Relaxed structures: amorphous Si64Zr25Al11 oxide

A learned potential made each cell by melting and quenching, and DFT then relaxed it at 0 K.

A cell of the glass, with its volume free (Al4O68Si22Zr9), relaxed in r2SCAN+rVV10:
103
Lattice="11.3829 0 0 0 11.3829 0 0 0 11.3829" pbc="T T T"
O 1.032 1.847 0.18
O 9.509 3.091 0.174
Si 3.629 2.889 0.547
Zr 1.002 3.941 0.498
O 9.314 5.965 0.642
O 1.705 8.297 0.676
Si 8.977 4.37 0.981
O 7.354 4.453 1.048
O 5.444 8.581 1.077
Si 6.518 3.075 1.231
O 4.944 3.49 1.404
O 0.93 5.777 1.396
O 7.963 8.031 1.364
Si 0.97 7.31 1.716
O 2.668 2.862 1.896
O 10.823 7.917 2.036
O 2.823 0.015 2.085
Zr 1.007 0.824 2.126
Al 9.248 7.056 2.113
Si 6.674 8.692 2.171
O 0.197 2.853 2.303
O 7.075 2.293 2.528
O 9.56 4.424 2.504
O 0.015 10.6 2.571
O 6.692 10.24 2.653
O 1.52 7.787 3.229
Si 10.415 3.294 3.313
O 3.065 5.615 3.304
Al 0.014 9.096 3.367
Zr 3.784 3.754 3.463
O 6.503 7.817 3.531
Si 3.185 0.43 3.628
O 9.476 1.996 3.571
O 4.466 1.486 3.657
O 8.959 6.99 3.787
Si 7.915 2.229 3.951
O 1.765 1.077 4.076
O 5.512 4.308 4.146
Zr 5.859 11.241 4.179
Si 2.498 6.79 4.276
O 3.858 10.538 4.373
O 10.948 3.905 4.685
Si 7.652 7.37 4.656
O 7.303 1.033 4.803
O 7.879 3.61 4.797
O 3.6 7.756 4.904
O 10.962 9.139 4.993
O 2.836 3.753 5.28
Si 6.638 4.533 5.28
O 7.07 6.066 5.421
O 1.469 6.156 5.356
O 7.936 8.494 5.76
O 5.801 10.183 5.863
O 1.931 9.961 6.025
Zr 0.751 4.45 6.086
O 3.53 1.301 6.338
Zr 3.891 9.21 6.264
Si 0.329 9.565 6.33
Si 3.032 2.784 6.574
O 6.086 4.051 6.724
Al 6.976 9.37 6.891
O 1.442 2.583 6.992
O 11.374 10.989 7.039
Zr 1.854 0.371 7.212
O 0.339 8.316 7.364
O 5.655 8.338 7.542
O 11.056 4.938 7.629
O 2.994 7.977 7.603
O 3.746 3.582 7.771
O 3.597 10.695 7.937
Si 5.142 4.369 7.998
O 4.788 5.925 8.143
O 7.555 10.337 8.186
Si 1.585 7.907 8.331
Si 5.519 7.227 8.715
O 5.763 1.312 8.939
O 1.276 6.47 8.996
Si 11.267 5.622 9.081
O 8.172 2.659 9.159
O 2.022 0.769 9.266
O 6.982 6.809 9.313
O 5.828 3.875 9.366
O 10.032 6.625 9.434
O 1.54 9.023 9.526
Zr 4.249 0.276 9.581
Si 6.657 2.496 9.626
O 10.764 1.12 9.737
Si 7.63 10.455 9.775
O 4.738 7.842 10.017
Al 9.239 1.805 10.243
O 0.077 4.527 10.254
O 8.398 9.137 10.324
O 5.928 10.254 10.324
Si 0.8 0.808 10.352
O 8.256 0.346 10.47
Zr 8.496 7.229 10.451
Si 4.973 9.072 11.014
Si 1.917 9.483 10.992
O 3.538 9.92 10.999
O 3.943 1.551 11.127
O 2.832 4.006 11.075
O 6.616 2.246 11.257
O 1.013 10.805 11.277

A cell of the glass, with its volume free (Al4O68Si22Zr9), relaxed in r2SCAN+rVV10:
103
Lattice="11.1814 0 0 0 11.1814 0 0 0 11.1814" pbc="T T T"
O 8.525 7.016 0.034
Al 6.629 2.738 0.136
Zr 10.487 7.838 0.15
O 10.957 0.956 0.184
O 1.717 4.845 0.344
Zr 0.798 3.161 0.432
O 4.119 9.596 0.473
O 10.003 9.717 0.552
O 1.261 7.772 0.782
Zr 5.277 0.05 0.862
O 8.154 2.255 1.237
Si 9.266 3.559 1.23
Al 2.179 6.296 1.203
O 3.864 6.976 1.245
O 6.346 7.016 1.441
Zr 2.283 9.561 1.442
Si 10.634 10.978 1.365
O 5.607 2.674 1.535
O 8.358 4.846 1.535
O 2.018 2.3 1.677
Al 8.128 6.588 1.743
O 6.899 11.129 1.943
O 10.659 3.276 1.967
O 9.993 7.076 2.033
O 3.611 0.354 2.068
O 0.763 10.631 2.195
O 9.524 0.369 2.371
Si 8.055 0.954 2.37
Si 5.016 6.621 2.353
O 4.856 5.029 2.54
Si 2.898 1.612 2.853
Si 5.228 3.504 2.881
O 1.855 6.032 2.87
O 2.887 8.871 3.15
O 3.985 2.675 3.447
O 8.232 6.968 3.606
Si 9.899 7.278 3.647
O 7.67 1.471 3.825
O 5.153 7.373 3.785
O 9.108 3.64 4.018
O 6.444 3.729 3.972
O 10.242 8.773 4.126
O 2.125 1.142 4.177
Si 1.224 5.589 4.241
O 0.796 4.027 4.289
O 10.895 6.272 4.444
Si 7.738 2.916 4.526
O 10.797 1.792 4.733
Si 10.565 3.375 4.748
Zr 3.32 8.333 5.039
Zr 6.766 6.686 5.223
Si 0.939 1.028 5.25
O 2.474 5.843 5.329
O 1.369 8.301 5.384
Si 0.026 9.175 5.412
O 0.496 10.702 5.408
O 4.113 10.074 5.584
O 8.206 5.52 5.944
O 5.118 5.873 5.872
O 3.878 3.657 6.048
O 7.744 2.646 6.096
O 10.3 3.862 6.261
Si 3.693 5.239 6.28
O 4.808 1.268 6.437
O 7.042 8.017 6.6
O 1.37 1.682 6.696
O 10.273 8.979 6.692
Si 9.357 4.984 6.927
Si 4.314 10.953 6.902
O 3.581 7.932 7.079
Si 4.556 2.697 7.15
O 10.482 6.022 7.45
Si 7.497 2.839 7.68
O 5.929 3.278 7.803
O 2.943 11.141 7.806
O 3.421 5.486 7.856
Si 2.231 1.412 8.04
O 5.478 10.492 7.954
O 8.556 4.072 8.12
Si 7.414 7.921 8.183
O 3.424 2.483 8.305
Si 3.091 7.038 8.311
Al 9.972 9.565 8.252
O 1.48 7.043 8.443
O 7.786 1.479 8.482
O 8.284 6.613 8.53
O 8.193 9.401 8.518
Si 11.134 6.782 8.704
O 10.635 10.984 8.941
O 6.154 7.822 9.151
O 10.571 8.25 9.234
Zr 6.881 10.971 9.165
O 1.351 1.526 9.436
O 3.656 7.379 9.788
Si 0.532 0.206 10.057
Zr 8.576 5.286 10.077
O 10.708 6.003 10.074
O 7.013 4.137 10.429
O 6.038 1.254 10.557
O 1.506 10.312 10.699
Zr 5.185 8.045 10.846
O 6.349 9.881 10.781
O 9.81 3.68 10.866

A cell of the glass, with its volume free (Al4O66Si22Zr8), relaxed in r2SCAN+rVV10:
100
Lattice="11.1327 0 0 0 11.1327 0 0 0 11.1327" pbc="T T T"
Zr 10.551 3.763 0.001
O 4.981 8.192 0.208
O 7.777 8.005 0.344
Si 6.47 8.948 0.275
Si 8.144 1.369 0.392
Al 2.773 2.983 0.425
O 4.227 5.627 0.653
O 1.314 3.93 0.82
O 7.389 4.878 0.751
O 2.468 1.372 0.887
Si 3.428 0.108 0.998
O 9.575 1.341 1.149
O 6.937 1.437 1.418
O 2.437 10.009 1.427
O 6.428 9.912 1.488
O 3.924 3.361 1.809
O 10.235 3.831 2.07
Si 4.341 4.894 2.086
O 4.455 0.525 2.282
Al 6.223 0.187 2.412
O 0.313 0.331 2.396
Si 7.347 5.024 2.434
O 0.609 6.297 2.499
Si 9.922 0.723 2.645
Si 1.366 10.281 2.622
O 5.774 5.159 2.761
O 0.448 8.977 2.808
Zr 0.999 4.374 2.93
O 3.15 5.517 3.01
O 8.208 6.252 3.043
O 8.901 10.738 3.09
O 7.946 3.755 3.266
Si 9.522 3.439 3.505
Si 0.52 7.539 3.495
O 1.8 2.684 3.623
Zr 3.498 1.809 3.781
O 9.76 1.887 3.769
O 8.052 8.666 3.851
O 2.285 10.783 3.851
O 6.657 11.062 4.095
Si 8.696 7.276 4.232
O 1.949 7.576 4.343
O 10.318 7.318 4.406
O 10.536 4.274 4.466
Si 2.85 6.219 4.474
Si 8.045 10.186 4.474
O 4.448 3.229 4.835
O 1.784 5.122 5.017
O 4.256 6.479 5.185
Al 3.032 10.24 5.333
O 3.967 0.621 5.409
O 4.361 9.091 5.407
O 9.284 10.54 5.612
O 8.158 6.985 5.762
O 6.408 1.837 5.884
O 7.091 9.649 5.947
Si 5.462 3.103 6.123
Si 4.553 7.718 6.235
O 6.398 4.415 6.35
Zr 5.734 0.027 6.36
Zr 0.415 4.638 6.523
O 1.849 10.044 6.507
O 0.603 2.799 7.043
O 9.661 4.862 6.988
O 5.927 7.505 7.048
Al 7.507 8.295 6.997
Zr 7.836 5.428 7.192
Si 9.586 10.624 7.201
O 3.353 7.485 7.331
O 4.646 2.792 7.547
O 9.813 1.027 7.694
O 10.807 9.712 7.731
O 4.532 10.175 7.804
O 1.568 5.644 7.945
Si 1.217 10.217 7.943
O 8.364 9.878 8.115
O 6.58 0.593 8.194
Si 0.052 1.794 8.201
Si 3.014 6.247 8.332
O 8.236 7.24 8.301
O 1.152 0.643 8.444
O 4.149 5.093 8.432
Si 4.4 3.558 8.951
O 1.995 9.437 9.122
Si 7.337 10.729 9.137
O 7.833 4.734 9.189
Zr 3.932 9.412 9.418
O 10.908 2.671 9.536
O 3.442 7.071 9.755
O 6.42 9.549 9.843
O 3.189 3.129 9.892
O 5.703 3.45 9.999
O 6.143 6.32 10.052
Zr 8.268 6.607 10.195
O 8.152 0.233 10.379
Si 7.139 3.973 10.448
O 9.927 5.535 10.685
Si 4.749 6.692 10.712
O 8.273 2.827 10.762
O 4.186 10.852 10.779

A cell of the glass, with its volume free (Al4O68Si22Zr9), relaxed in r2SCAN+rVV10:
103
Lattice="11.0789 0 0 0 11.0789 0 0 0 11.0789" pbc="T T T"
Si 3.186 1 0.064
Si 8.599 11.011 0.132
O 1.66 0.535 0.299
O 1.15 5.497 0.272
O 9.572 9.717 0.443
Zr 3.095 6.332 0.536
Si 4.76 9.3 0.626
O 4.05 10.825 0.705
O 3.63 2.301 0.95
O 3.657 8.19 0.931
O 10.489 7.359 1.096
O 4.071 4.933 1.449
O 7.936 0.284 1.603
O 8.398 3.011 1.593
Si 0.374 6.143 1.589
O 5.901 9.68 1.697
Si 1.237 0.023 1.797
Zr 5.87 0.611 1.77
Si 4.26 3.44 1.941
O 7.393 5.455 1.935
O 10.747 0.315 1.965
O 5.88 3.134 2.148
O 1.311 9.502 2.094
O 1.702 6.807 2.276
Si 7.295 3.964 2.453
Zr 9.957 9.161 2.459
O 10.756 5.147 2.621
O 8.336 8.21 2.582
O 2.137 0.809 2.849
Al 7.171 6.933 2.842
Zr 9.283 1.373 2.904
O 5.473 7.145 3.074
O 3.482 3.123 3.304
Al 1.895 8.272 3.252
O 4.689 0.834 3.42
Si 3.272 1.552 3.735
O 10.307 2.792 3.678
O 9.494 10.55 3.912
Si 10.822 4.292 4.019
O 7.692 1.213 4.114
O 7.557 3.861 4.08
O 3.298 8.035 4.187
O 0.269 8.462 4.189
Si 4.624 7.159 4.442
O 1.266 4.065 4.499
O 7.602 6.524 4.533
O 4.206 5.641 4.922
O 9.924 4.987 5.137
O 2.567 1.683 5.178
Al 8.228 5.097 5.408
O 5.176 3.26 5.629
Zr 8.445 10.764 5.604
Zr 6.908 2.377 5.686
Si 1.764 3.03 5.658
O 5.601 7.737 5.667
O 8.033 8.864 5.705
Si 7.202 7.499 5.843
Si 0.431 8.91 5.76
O 1.906 9.574 5.845
O 6.548 0.329 6.044
Si 4.24 4.514 6.084
O 0.467 2.502 6.439
O 10.533 10.127 6.437
O 8.975 1.632 6.476
O 2.819 3.878 6.51
O 7.67 3.968 6.717
O 0.32 7.656 6.78
O 7.846 6.44 6.905
Si 10.233 2.266 7.346
Si 2.645 9.581 7.32
O 4.011 10.344 7.306
O 4.775 5.209 7.434
Al 5.634 10.878 7.449
O 2.673 8.008 7.829
O 1.337 5.508 8.032
Si 1.308 7.124 8.003
O 6.605 9.535 8
Si 10.978 10.55 8.061
O 10.016 3.642 8.202
O 1.481 10.297 8.246
O 10.628 1.014 8.317
O 5.874 1.359 8.266
Zr 7.964 4.982 8.556
O 10.066 9.585 8.937
Si 4.896 5.088 9.037
O 6.346 5.712 9.353
O 4.928 3.535 9.505
Zr 0.077 4.911 9.511
O 9.513 5.999 9.46
O 0.611 7.392 9.469
Si 6.849 9.2 9.537
Si 5.203 1.946 9.601
O 3.662 1.28 9.65
O 3.719 5.871 9.829
O 7.879 8.013 9.863
O 7.913 3.557 10.024
Zr 9.84 8.041 10.179
O 7.487 10.564 10.176
O 5.391 8.991 10.255
O 9.265 1.346 10.826
O 5.913 1.491 11.006
Si 8.984 2.943 11.036
O 10.408 3.676 10.976

A cell of the glass, with its volume free (Al4O66Si22Zr8), relaxed in r2SCAN+rVV10:
100
Lattice="11.0859 0 0 0 11.0859 0 0 0 11.0859" pbc="T T T"
O 0.255 10.052 0.046
O 6.346 10.62 0.06
O 5.643 2.454 0.204
O 8.255 3.413 0.214
O 5.701 5.403 0.227
O 10.801 2.323 0.363
Si 9.376 2.619 1.1
O 7.313 7.654 1.091
Zr 5.554 8.854 1.136
O 2.113 3.129 1.183
O 3.747 10.317 1.237
Zr 5.118 0.763 1.357
O 8.838 1.141 1.443
O 4.332 7.349 1.366
Zr 10.025 10.563 1.358
Zr 5.461 3.892 1.79
O 9.135 6.205 2.049
O 1.282 5.533 2.076
O 1.699 8.164 2.051
Al 2.287 9.769 2.224
O 3.788 4.707 2.288
Si 8.36 7.633 2.344
O 9.256 8.959 2.259
O 9.633 3.588 2.391
Si 2.232 4.247 2.369
O 7.192 4.631 2.382
O 0.721 10.767 2.579
O 5.038 2.117 2.687
O 6.123 10.454 2.688
Si 8.718 4.835 2.869
Si 1.408 6.893 2.968
O 1.843 3.522 3.73
O 7.466 7.448 3.692
O 0.027 7.135 3.814
O 3.031 9.867 3.775
O 9.876 0.694 4.011
O 2.491 6.532 4.131
Si 0.242 11 4.162
Si 6.502 10.699 4.29
O 8.758 5.011 4.467
O 7.298 0.997 4.59
O 0.017 9.573 4.833
O 7.651 9.69 4.792
O 1.303 0.788 4.942
O 6.508 3.601 4.915
O 4.665 5.29 5.028
O 4.355 7.967 5.126
Si 10.806 8.018 5.124
Si 3.846 9.516 5.08
Si 8.803 1.149 5.197
Si 7.77 8.126 5.165
O 5.164 10.485 5.169
Si 3.616 6.509 5.279
Zr 1.965 2.559 5.435
O 3.958 2.704 5.429
Si 7.928 4.1 5.516
Si 5.056 3.824 5.63
O 9.282 7.797 5.55
O 8.817 2.745 5.715
O 0.281 3.34 6.105
O 0.585 7.572 6.39
O 6.86 7.767 6.413
O 2.91 9.78 6.396
O 9.431 0.587 6.57
O 3.069 6.241 6.771
O 7.65 4.934 6.882
O 5.347 3.786 7.248
Zr 10.54 2.16 7.378
O 1.658 1.808 7.567
Si 6.378 4.827 7.922
Si 2.994 9.322 7.933
Si 0.489 7.569 7.996
O 4.368 8.478 8.142
O 5.479 6.154 8.181
Al 3.696 6.723 8.305
Zr 6.487 8.077 8.341
O 2.024 8.073 8.422
O 0.27 6.052 8.477
O 10.048 3.62 8.625
O 10.56 8.641 8.607
O 7.039 9.926 8.682
O 0.063 0.408 8.799
Si 1.663 0.823 8.846
O 2.67 10.632 8.828
O 6.98 4.268 9.32
Si 10.798 4.847 9.4
O 7.784 6.954 9.367
O 7.508 1.305 9.474
Al 10.495 10.036 9.6
Si 7.451 10.854 9.918
O 3.469 6.236 9.975
O 1.028 4.16 10.085
O 1.965 1.64 10.213
Al 7.033 2.759 10.214
O 5.464 7.942 10.395
O 8.934 10.355 10.441
O 9.797 5.462 10.507
Zr 7.898 5.787 10.869
Si 1.195 2.843 10.992
Si 4.622 6.605 11.006
